Relaxed structures: Fm-3m LuS(100) on P-3m1 Ta2C(0001)

3 cells of LuS(100) on 5 of Ta2C(0001), with [001] along [1-100]; the film is strained by +0.7% and −3.1% in the plane and +0.4% along its normal. The learned potential PET-MAD placed the film on the substrate, for up to three pairs of terminations. DFT then relaxed up to 6 Å on each side of the interface, with the rest of the substrate held and the rest of the film rigid, and the same atoms of each slab alone.

The interface (15 C, 15 Lu, 15 S and 30 Ta atoms), relaxed in r2SCAN+rVV10:
75
Lattice="0 5.3739 0 -7.7565 -2.6869 0 0 0 40.32" pbc="T T F"
Ta -6.204 -1.787 7.186
Ta -7.755 0.9 7.186
Ta -4.653 0.9 7.186
Ta -1.55 0.9 7.186
Ta -3.101 3.587 7.186
C -7.752 -2.683 8.453
C -6.201 0.004 8.453
C -3.098 0.004 8.453
C -4.649 2.691 8.453
C -1.547 2.691 8.453
Ta -7.752 -0.892 9.698
Ta -4.649 -0.892 9.698
Ta -6.2 1.795 9.698
Ta -3.098 1.795 9.698
Ta -1.546 4.482 9.698
Ta -6.205 -1.791 12.114
Ta -4.654 0.896 12.114
Ta -1.551 0.896 12.114
Ta -3.103 3.583 12.114
Ta 0 3.583 12.114
C -6.205 0 13.366
C -3.103 0 13.366
C 0 0 13.366
C -4.654 2.687 13.366
C -1.551 2.687 13.366
Ta -4.654 -0.896 14.618
Ta -6.205 1.791 14.618
Ta -3.103 1.791 14.618
Ta 0 1.791 14.618
Ta -1.551 4.478 14.618
Ta -1.55 0.909 17.003
Ta -6.191 -1.782 17.097
Ta -7.729 0.908 17.051
Ta -4.666 0.905 17.098
Ta -3.129 3.596 17.052
C -1.552 2.71 18.225
C -7.732 -2.677 18.282
C -6.185 0 18.348
C -3.127 0.009 18.283
C -4.674 2.686 18.35
Ta -1.552 4.545 19.428
Ta -3.051 1.81 19.498
Ta -0.051 1.814 19.499
Ta -4.644 -0.931 19.652
Ta -6.218 1.757 19.651
S -1.549 0.889 21.39
Lu -1.545 3.51 22.161
Lu -6.704 -1.323 22.285
S -4.138 -1.273 22.275
S -6.716 1.411 22.271
Lu -4.155 1.368 22.282
Lu -4.13 -1.306 24.89
Lu -6.72 1.371 24.883
Lu -1.55 1.448 24.895
S -1.548 4.139 24.924
S -6.713 -1.312 24.969
S -4.141 1.385 24.968
Lu -6.718 -1.243 27.617
S -4.132 -1.243 27.617
S -6.718 1.444 27.617
Lu -4.132 1.444 27.617
S -1.547 1.444 27.617
Lu -1.547 4.131 27.617
S -6.719 -1.243 30.253
Lu -4.133 -1.244 30.325
Lu -6.718 1.443 30.325
S -4.133 1.444 30.253
Lu -1.547 1.443 30.325
S -1.548 4.131 30.253
Lu -6.718 -1.245 32.818
Lu -4.132 1.442 32.818
Lu -1.547 4.129 32.818
S -4.132 -1.244 33.167
S -6.717 1.443 33.167
S -1.546 1.443 33.167

The strained slab of Fm-3m LuS(100) alone (15 Lu and 15 S atoms), relaxed in r2SCAN+rVV10:
30
Lattice="0 5.3739 0 -7.7565 -2.6869 0 0 0 25.6" pbc="T T F"
S -4.137 -1.258 7.228
S -6.722 1.429 7.228
S -1.551 1.429 7.228
Lu -6.722 -1.258 7.645
Lu -4.137 1.429 7.645
Lu -1.551 4.116 7.645
Lu -4.136 -1.258 10.022
Lu -6.722 1.429 10.022
Lu -1.551 1.429 10.022
S -6.722 -1.258 10.196
S -4.136 1.429 10.196
S -1.551 4.116 10.196
Lu -6.722 -1.257 12.802
S -4.136 -1.257 12.802
S -6.722 1.43 12.802
Lu -4.136 1.43 12.802
S -1.551 1.43 12.802
Lu -1.551 4.117 12.802
S -6.723 -1.257 15.438
S -4.137 1.43 15.438
S -1.552 4.117 15.438
Lu -4.136 -1.258 15.51
Lu -6.722 1.429 15.51
Lu -1.551 1.429 15.51
Lu -6.721 -1.259 18.003
Lu -4.136 1.428 18.003
Lu -1.55 4.115 18.003
S -4.135 -1.258 18.352
S -6.721 1.429 18.352
S -1.55 1.429 18.352
